Relaxed structures from a DFT study of these cases:
- an In vacancy with added H near the interface of amorphous HfO2 on amorphous In2O3
- an In vacancy near the interface of amorphous HfO2 on amorphous In2O3

They can include metastable forms and reference structures, such as a clean host or a free molecule. Learned potentials proposed many of the starting structures, and made any amorphous part.

A periodic cell (HHf40In51O158, charge -2), relaxed in r2SCAN:
250
Lattice="11 0 0 0 11 0 0 0 26.2338" pbc="T T T"
O 10.887 9.512 0.003
Hf 7.711 8.179 0.207
O 5.884 9.489 0.174
Hf 5.543 5.542 0.33
O 9.531 7.17 0.259
O 0.008 4.601 0.378
O 1.056 0.866 0.563
In 1.813 5.744 0.626
O 3.892 6.534 0.614
In 9.845 0.253 0.675
O 7.739 0.849 0.737
O 2.719 3.714 0.997
O 2.84 9.703 1.1
In 5.736 0.356 1.371
In 0.745 2.943 1.4
O 3.794 1.315 1.6
In 4.412 8.376 1.567
O 6.481 7.25 1.661
O 8.669 9.338 1.663
O 9.858 2.043 1.918
In 10.715 8.329 1.904
In 7.9 2.998 2.073
O 5.657 4.601 2.079
O 1.528 7.298 2.105
In 2.122 0.176 2.439
O 6.139 1.987 2.655
In 4.222 3.119 2.68
O 1.001 4.794 2.87
O 8.274 4.918 2.866
O 5.511 9.957 2.987
O 0.215 10.176 2.996
O 1.333 1.983 3.25
In 7.457 9.208 3.316
In 6.469 6.005 3.471
O 4.321 7.454 3.501
In 10.139 5.357 3.629
In 2.389 6.491 3.812
O 10.067 7.48 3.774
In 10.251 1.586 3.958
O 3.546 4.593 4.113
O 8.243 2.27 4.168
O 2.664 10.589 4.46
In 6.356 1.084 4.611
O 4.306 2.119 4.614
In 1.671 3.628 4.593
O 7.189 7.637 4.558
O 7.97 10.62 4.722
O 10.523 3.532 4.848
In 4.269 9.095 4.914
In 0.787 9.613 4.977
O 2.244 8.102 5.288
O 6.415 5.04 5.402
O 10.718 0.509 5.635
O 1.409 5.602 5.577
In 8.252 3.659 5.74
O 9.238 5.519 5.698
In 8.975 7.537 5.681
In 4.788 3.725 5.864
O 5.124 10.842 5.905
In 3.222 0.88 6.112
O 6.624 2.434 6.301
O 1.835 2.522 6.329
O 10.346 8.944 6.421
In 9.005 10.61 6.551
O 4.653 7.982 6.658
In 10.909 4.834 6.905
In 2.718 6.79 6.998
In 6.014 6.385 7.101
O 4.202 5.187 7.237
O 7.597 7.883 7.332
In 0.395 1.601 7.526
O 4.181 2.312 7.544
O 9.662 3.123 7.456
O 1.879 10.911 7.58
In 5.95 1.201 7.904
O 7.446 10.712 7.874
O 10.389 6.458 8.1
O 1.681 4.939 8.16
O 10.159 0.116 8.335
In 5.893 9.15 8.439
O 7.452 5.237 8.506
In 0.516 9.361 8.54
O 1.785 7.725 8.581
In 3.168 3.683 8.722
O 4.633 10.77 8.768
In 8.674 7.091 8.948
O 5.413 7.222 9.068
O 1.586 2.188 9.319
O 6.859 2.238 9.423
In 8.581 3.521 9.35
In 2.849 0.403 9.591
In 0.823 6.027 9.675
O 9.729 8.858 9.692
In 8.653 10.848 9.862
O 10.379 4.4 10.068
O 4.54 4.287 10.205
In 6.242 5.727 10.211
O 6.893 9.735 10.249
H 3.808 7.377 10.348
O 1.515 10.027 10.389
O 9.416 1.76 10.604
O 8.131 6.811 10.949
In 0.364 2.785 11.006
O 3.15 7.105 11.017
In 5.56 2.596 11.094
O 3.737 1.523 11.164
O 7.453 4.067 11.294
O 1.803 4.608 11.444
O 0.367 7.062 11.405
In 9.533 8.184 11.747
In 1.808 8.579 11.811
In 3.751 5.322 12.048
O 8.731 10.138 12.118
O 6.66 1.27 12.249
O 5.72 6.048 12.16
In 6.569 10.222 12.217
In 8.376 2.486 12.354
O 0.994 1.637 12.711
O 10.184 3.643 12.834
In 0.258 5.387 12.783
In 7.679 5.642 12.861
In 2.972 2.224 13.038
O 4.581 3.544 13.067
O 0.022 8.972 13.219
O 9.452 6.691 13.382
O 2.908 8.861 13.501
O 5.652 9.01 13.458
In 9.86 10.63 13.809
O 9.226 1.579 14.008
O 7.233 3.561 14.09
O 1.61 3.88 14.168
O 3.993 5.964 14.201
O 3.579 0.905 14.526
Hf 0.134 2.547 14.541
O 0.855 6.352 14.543
O 6.841 6.005 14.749
Hf 4.496 8.074 14.699
In 2.094 10.344 14.676
Hf 5.422 4.363 14.848
Hf 10.431 7.746 15
O 0.397 0.451 15.07
O 8.909 9.198 15.088
O 6.922 0.49 15.331
Hf 2.403 5.428 15.503
Hf 7.907 2.281 15.581
O 9.753 3.671 15.629
O 0.973 8.791 15.749
O 3.586 3.812 15.903
O 3.711 9.715 15.979
Hf 4.902 0.567 16.097
O 5.935 8.252 16.072
O 5.881 2.707 16.212
O 9.323 6.547 16.347
O 3.211 7.144 16.281
O 9.197 0.998 16.529
O 0.98 2.368 16.503
Hf 7.143 6.876 16.565
Hf 8.11 10.269 16.672
O 5.647 5.387 16.773
Hf 9.422 4.71 17.275
Hf 2.276 8.566 17.299
Hf 0.085 0.722 17.439
O 1.708 5.007 17.359
O 10.112 9.867 17.409
O 6.012 10.497 17.416
O 8.023 3.262 17.458
O 3.714 1.173 17.595
Hf 2.575 3.065 17.618
O 1.64 10.453 17.835
O 7.976 8.468 17.855
Hf 6.224 4.005 18.015
O 0.699 7.455 18.115
O 7.653 5.62 18.28
O 4.392 3.438 18.565
O 10.611 4.426 18.798
O 8.104 10.811 18.777
O 1.509 1.665 18.946
Hf 10.056 8.515 18.875
O 10.102 1.547 19.072
Hf 6.481 9.683 19.133
O 3.197 9 19.153
Hf 2.94 0.145 19.341
Hf 1.228 5.797 19.348
O 5.851 7.782 19.364
O 2.122 3.873 19.636
O 3.168 6.204 19.606
O 9.062 7.123 19.943
O 4.927 10.723 19.954
Hf 0.243 2.918 20.14
O 6.116 4.472 20.112
Hf 7.143 6.388 20.24
O 10.355 9.885 20.285
Hf 8.887 0.637 20.425
Hf 4.072 3.678 20.529
Hf 4.019 7.651 20.498
O 0.484 7.473 20.594
O 7.162 1.832 20.663
O 3.658 1.712 20.8
O 7.144 10.223 21.09
O 0.298 4.932 21.178
O 1.899 10.745 21.175
O 9.575 2.494 21.35
O 8.423 5.118 21.345
O 5.467 6.665 21.544
Hf 5.612 0.779 21.576
Hf 0.833 9.113 21.747
Hf 9.895 6.522 21.844
Hf 7.42 3.497 21.883
O 1.091 2.479 21.997
O 3.187 4.73 21.998
O 7.799 7.587 22.007
O 2.766 8.057 22.025
O 5.337 2.866 22.201
O 9.29 0.136 22.397
O 10.007 8.52 22.649
O 4.231 10.918 22.737
Hf 2.47 1.068 22.814
Hf 8.041 9.558 22.87
Hf 1.315 4.451 23.029
O 6.452 4.791 23.241
O 0.656 6.471 23.196
Hf 10.225 1.779 23.288
Hf 6.484 6.815 23.397
O 6.764 0.326 23.528
O 8.211 2.765 23.535
Hf 4.429 4.401 23.635
O 6.153 8.836 23.628
O 0.81 0.58 23.787
O 2.972 2.825 23.83
O 1.158 9.034 23.816
O 9.213 6.285 23.905
O 10.743 3.662 23.997
O 4.565 6.441 24.02
Hf 2.621 7.311 24.003
O 2.494 5.237 24.514
Hf 5.033 10.303 24.551
Hf 10.471 7.884 24.694
O 8.584 9.022 24.795
O 3.132 0.441 24.877
O 3.521 8.924 24.875
O 9.391 1.128 25.044
Hf 7.452 1.756 25.129
In 9.397 4.758 25.336
O 6.902 6.566 25.439
O 4.956 3.92 25.536
O 5.481 1.158 25.588
O 1.29 7.386 25.611
Hf 1.805 10.073 25.572
In 3.531 2.256 25.887
O 7.853 3.581 26.183

A periodic cell (HHf40In51O158, charge -2), relaxed in r2SCAN:
250
Lattice="11 0 0 0 11 0 0 0 26.2338" pbc="T T T"
O 9.497 7.125 0.233
Hf 7.679 8.125 0.285
O 5.816 9.455 0.256
O 0.002 4.519 0.383
Hf 5.671 5.452 0.399
In 1.811 5.629 0.486
O 3.929 6.364 0.502
O 0.981 0.929 0.581
In 9.794 0.26 0.752
O 7.698 0.962 0.838
O 2.588 9.789 1.042
O 2.699 3.663 1.079
In 4.071 8.361 1.056
In 5.765 0.316 1.53
In 0.686 2.938 1.537
O 6.646 6.995 1.611
O 3.803 1.286 1.686
O 8.675 9.347 1.686
In 10.73 8.337 1.898
O 1.423 7.154 1.953
O 9.829 1.976 2.072
In 7.864 2.888 2.116
O 5.622 4.567 2.186
In 2.071 0.213 2.478
O 8.364 4.841 2.633
O 6.058 2.028 2.848
In 4.174 3.159 2.801
O 0.926 4.711 2.972
O 0.226 10.152 3.045
O 4.051 7.964 3.075
O 6.039 10.23 3.307
O 1.264 1.963 3.385
In 6.732 5.882 3.474
In 7.957 9.056 3.627
In 10.084 5.288 3.656
In 2.458 6.671 3.66
O 9.838 7.571 3.77
In 10.208 1.587 4.166
O 3.443 4.909 4.227
O 8.242 2.336 4.294
O 6.692 7.708 4.463
O 2.755 10.667 4.503
In 4.512 9.271 4.648
In 6.59 0.974 4.661
In 1.72 3.654 4.693
O 3.78 2.479 4.789
O 8.242 10.577 4.983
O 10.522 3.526 5.056
O 2.012 8.055 5.149
In 0.875 9.785 5.063
O 8.886 5.568 5.392
O 6.32 5.123 5.455
O 10.722 0.479 5.804
O 1.042 5.747 5.783
O 5.152 0.026 5.912
In 8.206 3.696 5.982
In 4.773 3.867 6.068
In 10.104 7.112 6.06
In 3.193 0.935 6.21
O 4.474 7.887 6.221
O 6.535 2.476 6.339
In 6.367 7.078 6.452
O 1.612 2.741 6.67
O 10.745 8.975 6.664
In 2.714 6.856 6.855
In 8.894 10.114 6.904
O 8.262 8 6.967
In 0.076 4.383 7.087
O 4.137 5.273 7.549
O 4.142 2.33 7.584
O 1.86 10.957 7.643
In 0.214 1.409 7.685
O 9.538 3.044 7.731
In 5.906 1.116 7.873
O 10.111 6.095 7.96
O 7.33 10.597 8.196
O 1.518 4.869 8.521
O 7.404 5.154 8.505
O 1.819 7.686 8.51
O 6.123 7.479 8.574
In 0.613 9.384 8.648
O 9.997 10.925 8.636
O 4.483 10.815 8.727
In 2.895 3.466 8.788
In 8.422 7.056 8.892
In 5.488 5.593 9.305
O 1.376 2.03 9.464
O 6.896 2.16 9.491
In 5.579 9.255 9.494
In 8.498 3.77 9.616
In 0.584 6.323 9.607
In 2.807 0.381 9.757
O 10.293 8.074 9.816
In 8.258 0.429 10.036
O 4.421 3.994 10.131
O 1.426 10.048 10.508
O 10.358 4.853 10.607
O 3.951 8.514 10.664
O 9.339 2.166 10.768
O 7.829 7.519 10.835
O 6.598 10.382 10.818
H 4.444 7.749 11.067
In 5.553 2.487 11.175
In 0.297 2.845 11.152
O 3.794 1.318 11.336
O 5.142 6.325 11.304
O 7.357 4.413 11.461
O 1.611 6.562 11.59
O 2.082 3.783 11.653
In 9.514 8.425 11.72
In 2.127 8.605 11.8
O 8.957 10.423 11.911
In 3.518 5.212 11.953
O 6.858 1.518 12.434
In 7.014 6.441 12.405
In 8.332 2.988 12.67
In 10.971 5.591 12.698
O 0.821 1.437 12.829
In 6.878 10.456 12.891
In 2.891 2.269 13.006
O 4.65 3.563 13.027
O 10.302 3.695 13.05
O 0.217 8.963 13.094
O 9.366 6.911 13.183
O 6.014 8.562 13.17
In 10.299 10.888 13.432
O 3.216 8.93 13.529
O 3.819 5.953 13.999
O 9.219 1.589 14.082
O 1.673 3.757 14.317
O 7.241 3.602 14.448
O 6.35 6.175 14.428
O 3.612 0.974 14.549
Hf 0.146 2.546 14.648
O 0.641 6.29 14.619
Hf 4.695 7.925 14.557
O 8.901 9.354 14.576
In 2.244 10.354 14.711
Hf 5.359 4.286 14.808
O 6.834 0.288 15.049
Hf 10.428 7.96 15.03
O 0.463 0.411 15.201
Hf 2.331 5.448 15.431
O 1.194 8.739 15.612
Hf 7.91 2.103 15.684
O 9.717 3.505 15.764
O 6.239 8.434 15.828
O 3.622 3.867 15.944
O 9.14 6.441 16.133
O 3.817 9.708 16.076
Hf 4.89 0.554 16.155
O 3.367 7.086 16.232
O 5.867 2.499 16.325
Hf 7.143 6.801 16.437
Hf 8.055 9.944 16.371
O 9.095 0.701 16.616
O 0.927 2.342 16.632
O 5.759 5.293 16.673
O 10.002 9.206 16.865
Hf 9.362 4.682 17.282
O 1.697 5.002 17.32
Hf 2.342 8.489 17.257
Hf 0.071 0.692 17.402
O 6.264 10.687 17.438
O 8.028 3.159 17.545
O 3.628 1.114 17.612
Hf 2.572 3.091 17.628
O 7.806 8.304 17.737
O 1.46 10.326 17.885
Hf 6.232 3.924 18.006
O 0.704 7.436 18.061
O 7.635 5.586 18.246
O 4.39 3.392 18.564
O 10.586 4.426 18.779
Hf 9.976 8.578 18.818
O 8.505 10.294 18.848
O 10.053 1.532 19.04
O 1.482 1.616 18.982
O 3.183 8.996 19.122
Hf 6.584 9.651 19.086
Hf 2.901 0.108 19.345
Hf 1.2 5.802 19.307
O 5.827 7.822 19.351
O 2.111 3.86 19.606
O 3.144 6.217 19.564
O 9.034 7.186 19.896
O 4.953 10.689 19.893
Hf 0.222 2.897 20.12
O 6.12 4.434 20.083
Hf 7.129 6.377 20.201
O 10.521 9.902 20.25
Hf 8.936 0.558 20.438
Hf 4.075 3.646 20.528
Hf 4.008 7.653 20.467
O 7.194 1.775 20.604
O 0.467 7.425 20.563
O 3.659 1.675 20.78
O 7.165 10.227 21.059
O 0.27 4.895 21.158
O 1.933 10.725 21.221
O 8.414 5.11 21.287
O 9.579 2.455 21.356
Hf 5.602 0.747 21.515
O 5.455 6.626 21.465
Hf 0.839 9.073 21.705
Hf 7.418 3.472 21.839
Hf 9.89 6.512 21.821
O 1.081 2.456 21.993
O 3.169 4.68 21.984
O 7.773 7.566 22.001
O 2.773 8.069 22.006
O 5.352 2.829 22.152
O 9.308 0.102 22.402
O 9.996 8.508 22.619
O 4.244 10.925 22.742
Hf 2.47 1.073 22.819
Hf 8.014 9.538 22.895
Hf 1.289 4.435 22.997
O 0.69 6.475 23.113
O 6.425 4.783 23.193
Hf 10.19 1.788 23.321
Hf 6.408 6.819 23.359
O 8.171 2.731 23.513
O 6.76 0.309 23.562
Hf 4.409 4.387 23.642
O 6.093 8.846 23.592
O 2.983 2.81 23.84
O 1.146 9.057 23.8
O 0.809 0.623 23.867
O 9.266 6.262 23.887
O 4.482 6.446 23.886
O 10.709 3.67 23.982
Hf 2.576 7.317 23.977
O 2.462 5.216 24.507
Hf 5.029 10.334 24.557
Hf 10.431 7.886 24.681
O 8.525 8.976 24.791
O 3.153 0.454 24.873
O 3.493 8.893 24.993
O 9.332 1.127 25.088
Hf 7.413 1.788 25.151
In 9.379 4.802 25.394
O 6.836 6.592 25.369
O 4.969 3.876 25.529
Hf 1.664 10.213 25.502
O 1.221 7.313 25.554
O 5.492 1.104 25.669
In 3.553 2.238 25.953
O 7.773 3.639 26.174
O 10.816 9.524 26.213

A periodic cell (HHf40In51O158, charge -2), relaxed in r2SCAN:
250
Lattice="11 0 0 0 11 0 0 0 26.2338" pbc="T T T"
O 10.908 9.507 0.03
Hf 7.725 8.202 0.224
O 5.867 9.525 0.201
Hf 5.441 5.6 0.258
O 9.525 7.186 0.273
O 10.981 4.604 0.417
O 1.09 0.857 0.542
In 9.842 0.245 0.614
O 3.813 6.605 0.624
O 7.743 0.873 0.722
In 1.755 5.778 0.754
O 2.719 3.739 0.976
O 2.844 9.723 1.111
In 5.733 0.408 1.342
In 0.774 2.922 1.378
O 3.788 1.337 1.575
In 4.402 8.41 1.591
O 6.46 7.362 1.702
O 8.689 9.375 1.68
O 9.917 1.997 1.847
In 7.959 2.932 1.997
O 5.566 4.72 2.029
In 10.719 8.406 1.958
O 1.519 7.378 2.196
In 2.152 0.186 2.449
O 6.108 2.109 2.56
In 4.191 3.183 2.647
O 1.057 4.837 2.842
O 8.291 4.847 2.827
O 0.229 10.237 3.111
O 5.614 10.169 3.085
O 1.384 1.993 3.248
In 7.453 9.176 3.327
In 6.552 5.972 3.407
In 10.163 5.321 3.563
O 4.285 7.604 3.552
O 9.996 7.432 3.705
In 10.282 1.43 3.878
In 2.396 6.548 3.889
O 8.262 2.108 4.026
O 3.516 4.636 4.145
In 6.343 1.039 4.45
O 7.176 7.589 4.548
O 2.721 10.589 4.466
O 4.305 2.155 4.553
In 1.617 3.659 4.61
O 10.471 3.434 4.661
O 7.941 10.531 4.807
In 4.294 9.115 5.056
In 0.885 9.701 5.136
O 6.478 5.031 5.337
O 2.305 8.109 5.43
In 8.351 3.566 5.581
O 1.312 5.614 5.585
In 9.045 7.475 5.617
O 10.654 0.479 5.666
O 9.309 5.451 5.661
In 4.84 3.778 5.805
O 5.119 10.922 5.936
In 3.2 0.977 6.041
O 6.679 2.417 6.129
O 1.789 2.561 6.367
O 10.426 8.876 6.444
In 8.955 10.448 6.608
O 4.729 8.116 6.883
In 10.851 4.882 7.031
In 6.124 6.452 7.001
In 2.709 6.744 7.08
O 4.289 5.29 7.178
O 7.764 7.838 7.2
O 4.242 2.351 7.421
O 9.673 3.07 7.362
O 1.854 10.853 7.447
In 0.315 1.548 7.484
In 5.996 1.133 7.611
O 7.378 10.545 7.964
O 1.706 4.963 8.139
O 10.305 6.502 8.246
O 10.108 0.05 8.342
O 7.455 5.041 8.423
In 3.076 3.549 8.638
In 0.328 9.14 8.551
In 5.813 9.154 8.625
O 1.787 7.672 8.671
O 4.625 10.906 8.866
In 8.442 7.014 9.019
O 6.057 7.172 9.11
O 1.535 2.092 9.298
O 6.875 2.056 9.28
In 8.603 3.408 9.303
In 2.626 0.237 9.48
In 0.792 5.944 9.734
O 9.544 8.85 9.701
O 10.462 4.241 9.849
In 8.618 10.825 9.925
In 6.101 5.223 10.068
O 4.324 4.131 10.15
O 1.344 9.902 10.373
O 6.626 10.135 10.517
In 5.583 1.086 10.596
O 9.35 1.725 10.652
In 0.319 2.759 11.043
O 8.198 6.901 11.068
O 3.619 1.093 11.17
O 7.674 4.158 11.18
O 3.361 7.185 11.295
O 1.709 4.615 11.431
O 0.436 7.054 11.439
H 4.255 7.513 11.493
In 9.645 8.181 11.774
In 1.865 8.569 11.879
In 3.701 5.155 11.99
O 5.667 5.865 11.982
O 8.807 10.126 12.138
O 6.573 1.207 12.401
In 8.215 2.554 12.361
O 1.049 1.662 12.744
In 7.623 5.78 12.747
In 6.786 10.178 12.725
O 10.179 3.629 12.79
In 3.089 2.023 12.948
In 0.251 5.393 12.885
O 4.381 3.55 13.218
O 0.106 9.004 13.245
O 9.504 6.702 13.449
O 5.725 8.659 13.353
O 3 8.963 13.544
In 9.961 10.673 13.797
O 9.205 1.584 13.966
O 7.168 3.498 14.093
O 1.477 4.003 14.257
O 4.031 5.989 14.253
Hf 0.118 2.58 14.535
O 0.939 6.481 14.547
O 3.623 0.862 14.562
O 6.852 5.982 14.686
Hf 4.486 8.04 14.743
Hf 5.385 4.335 14.817
In 2.116 10.345 14.77
Hf 10.451 7.763 15.04
O 8.91 9.216 15.003
O 0.421 0.484 15.107
O 6.905 0.393 15.219
Hf 2.416 5.449 15.527
Hf 7.885 2.24 15.562
O 9.691 3.644 15.613
O 1.011 8.809 15.794
O 3.561 3.812 15.948
O 6.002 8.279 16.044
Hf 4.908 0.59 16.147
O 3.741 9.709 16.067
O 5.863 2.629 16.232
O 9.339 6.522 16.347
O 3.24 7.145 16.356
O 9.154 0.954 16.528
O 0.93 2.389 16.54
Hf 7.161 6.836 16.507
Hf 8.106 10.206 16.636
O 5.67 5.361 16.739
Hf 9.411 4.683 17.276
O 10.117 9.822 17.34
Hf 0.068 0.714 17.438
O 8.005 3.235 17.448
O 1.681 5.026 17.376
Hf 2.286 8.562 17.357
O 6.09 10.563 17.434
O 3.684 1.174 17.62
Hf 2.549 3.078 17.626
O 7.97 8.421 17.82
O 1.621 10.45 17.871
Hf 6.219 3.99 18.007
O 0.679 7.473 18.15
O 7.652 5.606 18.266
O 4.383 3.437 18.567
O 10.592 4.422 18.811
O 8.192 10.675 18.806
Hf 10.027 8.544 18.872
O 1.489 1.658 18.97
O 10.076 1.551 19.056
Hf 6.491 9.673 19.141
O 3.19 9.004 19.22
Hf 2.929 0.148 19.363
Hf 1.212 5.801 19.361
O 5.841 7.788 19.401
O 2.113 3.875 19.642
O 3.155 6.212 19.618
O 9.065 7.126 19.941
O 4.944 10.754 19.923
Hf 0.235 2.915 20.137
O 6.119 4.47 20.103
Hf 7.147 6.386 20.231
O 10.396 9.887 20.29
Hf 8.896 0.621 20.423
Hf 4.069 3.67 20.525
Hf 4.018 7.63 20.546
O 7.17 1.816 20.634
O 0.493 7.456 20.64
O 3.642 1.709 20.817
O 7.133 10.215 21.095
O 0.294 4.929 21.19
O 1.909 10.73 21.204
O 9.574 2.492 21.34
O 8.418 5.124 21.346
Hf 5.616 0.774 21.564
O 5.48 6.644 21.585
Hf 0.842 9.098 21.771
Hf 7.427 3.487 21.857
Hf 9.891 6.528 21.852
O 1.082 2.47 22.004
O 3.193 4.732 21.988
O 7.808 7.598 22
O 2.773 8.02 22.083
O 5.351 2.86 22.182
O 9.299 0.129 22.385
O 10.012 8.523 22.667
O 4.243 10.896 22.724
Hf 2.48 1.06 22.811
Hf 8.044 9.558 22.878
Hf 1.315 4.451 23.03
O 0.609 6.449 23.248
Hf 10.237 1.777 23.269
O 6.473 4.766 23.252
Hf 6.555 6.783 23.422
O 6.772 0.31 23.513
O 8.221 2.745 23.5
Hf 4.438 4.4 23.617
O 6.177 8.809 23.661
O 0.818 0.565 23.789
O 2.983 2.822 23.817
O 9.141 6.297 23.907
O 1.162 9.009 23.854
O 10.747 3.653 24.01
O 4.627 6.416 24.123
Hf 2.635 7.295 24.067
O 2.52 5.231 24.479
Hf 5.044 10.293 24.544
Hf 10.472 7.873 24.716
O 8.599 9.048 24.814
O 3.149 0.441 24.857
O 3.53 8.925 24.901
O 9.385 1.103 25.004
Hf 7.455 1.758 25.093
In 9.405 4.764 25.33
O 5.487 1.169 25.548
O 4.949 3.919 25.527
O 6.913 6.579 25.489
O 1.275 7.344 25.646
Hf 1.816 10.097 25.571
In 3.536 2.263 25.869
O 7.886 3.557 26.136

A periodic cell (HHf40In51O158), relaxed in r2SCAN:
250
Lattice="11 0 0 0 11 0 0 0 26.2338" pbc="T T T"
O 10.884 9.502 -0.001
Hf 7.726 8.147 0.185
Hf 5.606 5.465 0.303
O 9.532 7.16 0.259
O 5.844 9.473 0.257
O 10.983 4.586 0.405
In 1.819 5.69 0.514
O 3.916 6.431 0.537
In 9.833 0.241 0.639
O 1.06 0.843 0.575
O 7.724 0.891 0.749
O 2.71 3.681 0.996
O 2.788 9.671 1.117
In 5.719 0.353 1.383
In 0.748 2.92 1.411
In 4.322 8.292 1.376
O 3.77 1.276 1.591
O 6.53 7.192 1.631
O 8.67 9.361 1.634
O 9.892 2.005 1.902
In 10.726 8.316 1.865
In 7.914 2.887 2.05
O 1.503 7.215 2.046
O 5.613 4.594 2.087
In 2.11 0.15 2.447
O 6.095 2.016 2.648
In 4.193 3.075 2.677
O 0.989 4.738 2.91
O 0.204 10.155 3.042
O 8.224 4.709 3.18
O 5.603 10.165 3.207
O 1.34 1.948 3.296
In 7.477 9.195 3.281
In 6.405 5.995 3.44
O 4.3 7.474 3.37
In 10.16 5.366 3.646
In 2.385 6.423 3.73
O 9.98 7.467 3.709
In 10.271 1.456 3.937
O 8.245 2.002 4.09
O 3.503 4.532 4.14
O 7.089 7.63 4.501
O 2.662 10.556 4.499
In 6.331 0.95 4.565
O 4.307 2.017 4.626
In 1.588 3.593 4.642
O 10.418 3.457 4.832
In 4.25 9.056 4.818
O 7.915 10.43 4.886
In 0.775 9.56 5.009
O 2.251 8.029 5.198
In 8.239 3.686 5.405
O 6.373 5.057 5.384
O 1.292 5.575 5.561
In 8.873 7.567 5.602
O 10.723 0.455 5.684
In 4.782 3.721 5.797
O 9.255 5.559 5.771
In 3.188 0.867 6.126
O 5.086 10.707 6.114
O 6.673 2.45 6.17
O 1.817 2.572 6.44
O 10.331 8.86 6.445
O 4.615 7.954 6.641
In 8.989 10.551 6.635
In 2.632 6.727 6.908
In 10.834 4.87 6.987
In 5.99 6.346 7.117
O 4.149 5.209 7.207
O 7.553 7.881 7.235
O 4.206 2.343 7.423
In 0.319 1.607 7.54
O 9.688 3.135 7.517
O 1.872 10.911 7.621
In 6.02 1.403 7.839
In 5.683 9.397 7.909
O 7.383 10.78 7.971
O 1.561 4.993 8.193
O 10.107 0.141 8.372
O 1.56 7.673 8.372
In 2.975 3.573 8.549
O 7.201 5.237 8.554
O 10.012 6.083 8.607
In 0.399 9.34 8.569
O 4.697 0.011 8.968
In 8.194 7.213 9.137
O 5.84 7.663 9.119
In 8.64 3.567 9.336
O 1.468 2.16 9.377
O 6.636 2.447 9.522
In 2.683 0.334 9.627
O 9.584 8.886 9.585
O 10.175 5.099 9.732
In 1.267 6.156 9.898
H 5.391 7.577 9.978
In 8.676 10.911 9.966
O 4.04 4.089 10.207
In 6.019 4.59 10.219
O 1.439 9.886 10.409
O 9.453 1.984 10.581
O 6.822 10.334 10.747
In 5.604 1.006 10.839
O 2.965 6.985 10.927
O 8.041 7.39 11.122
In 0.374 2.768 11.167
O 7.841 4.314 11.174
O 3.607 1.147 11.337
O 1.482 4.586 11.467
O 0.348 7.136 11.486
O 5.578 5.964 11.688
In 9.728 8.376 11.755
In 1.996 8.528 11.915
In 3.607 5.318 12.004
O 9.114 10.379 12.016
In 8.219 2.82 12.505
O 6.696 1.374 12.554
O 0.975 1.556 12.821
O 10.21 3.68 12.829
In 7.139 6.758 12.802
In 10.949 5.579 12.899
In 7.133 10.349 13.002
In 3.03 2.19 13.079
O 4.441 3.655 13.157
O 6.048 8.611 13.294
O 0.311 9.101 13.307
O 9.346 7.008 13.47
O 3.257 8.969 13.495
In 10.291 10.901 13.613
O 9.234 1.652 14.025
O 3.85 6.073 14.101
O 1.604 3.916 14.219
O 7.185 3.592 14.307
O 3.633 0.926 14.595
Hf 0.146 2.648 14.61
O 8.848 9.471 14.622
O 6.387 6.223 14.672
O 0.666 6.381 14.711
Hf 4.655 8.03 14.719
In 2.237 10.323 14.723
Hf 5.357 4.337 14.846
O 6.877 0.351 15.139
Hf 10.396 8.009 15.123
O 0.536 0.53 15.204
Hf 2.365 5.509 15.479
Hf 7.911 2.188 15.629
O 9.714 3.657 15.651
O 1.207 8.775 15.705
O 3.572 3.879 15.941
O 6.279 8.508 15.946
O 3.867 9.697 16.055
Hf 4.921 0.588 16.184
O 5.874 2.566 16.307
O 9.131 6.521 16.261
O 3.389 7.136 16.327
Hf 8.047 10.049 16.466
O 9.145 0.8 16.577
O 0.898 2.467 16.613
Hf 7.111 6.84 16.582
O 5.717 5.297 16.788
O 9.999 9.279 16.873
Hf 9.397 4.724 17.282
Hf 2.315 8.511 17.343
Hf 0.106 0.774 17.396
O 1.719 5.066 17.364
O 8.065 3.205 17.483
O 6.249 10.736 17.506
O 3.641 1.144 17.615
Hf 2.572 3.14 17.644
O 7.851 8.353 17.855
O 1.486 10.385 17.891
Hf 6.26 3.92 18.049
O 0.677 7.485 18.122
O 7.664 5.576 18.306
O 4.4 3.404 18.574
O 10.606 4.455 18.798
Hf 9.93 8.609 18.811
O 8.491 10.391 18.813
O 10.079 1.567 19.041
O 1.497 1.672 18.957
Hf 6.583 9.671 19.13
O 3.179 9.033 19.18
Hf 1.209 5.832 19.349
Hf 2.918 0.146 19.351
O 5.835 7.821 19.358
O 2.127 3.895 19.638
O 3.157 6.249 19.578
O 9.091 7.166 19.916
O 4.955 10.705 19.919
Hf 0.236 2.93 20.128
O 6.126 4.449 20.119
Hf 7.157 6.393 20.219
O 10.498 9.897 20.255
Hf 8.95 0.594 20.42
Hf 4.08 3.665 20.53
Hf 4.03 7.668 20.491
O 7.202 1.794 20.59
O 0.529 7.416 20.646
O 3.669 1.696 20.79
O 7.186 10.238 21.063
O 0.286 4.907 21.196
O 1.936 10.746 21.209
O 9.58 2.485 21.349
O 8.426 5.127 21.314
Hf 5.615 0.771 21.523
O 5.486 6.653 21.511
Hf 0.856 9.095 21.716
Hf 7.447 3.478 21.836
Hf 9.918 6.519 21.83
O 1.092 2.463 21.995
O 3.195 4.722 21.997
O 7.807 7.597 21.987
O 2.805 8.062 22.041
O 5.368 2.84 22.168
O 9.331 0.118 22.378
O 10.026 8.516 22.634
O 4.268 10.918 22.734
Hf 2.473 1.052 22.813
Hf 8.059 9.551 22.876
Hf 1.323 4.437 23.02
O 6.464 4.772 23.214
O 0.665 6.457 23.215
Hf 10.237 1.778 23.285
Hf 6.493 6.796 23.363
O 6.8 0.314 23.536
O 8.216 2.781 23.53
Hf 4.448 4.384 23.616
O 6.178 8.823 23.653
O 0.818 0.592 23.826
O 2.99 2.814 23.819
O 1.176 9.038 23.805
O 9.224 6.277 23.892
O 10.763 3.646 24.012
O 4.573 6.422 23.978
Hf 2.643 7.308 23.989
O 2.499 5.225 24.524
Hf 5.042 10.303 24.532
Hf 10.489 7.868 24.668
O 8.607 9.018 24.789
O 3.143 0.416 24.866
O 3.544 8.899 24.921
O 9.366 1.124 25.032
Hf 7.436 1.76 25.101
In 9.399 4.737 25.311
O 6.911 6.553 25.407
O 4.976 3.866 25.514
O 5.483 1.128 25.584
O 1.301 7.395 25.599
Hf 1.791 10.072 25.55
In 3.527 2.232 25.872
O 7.824 3.623 26.206
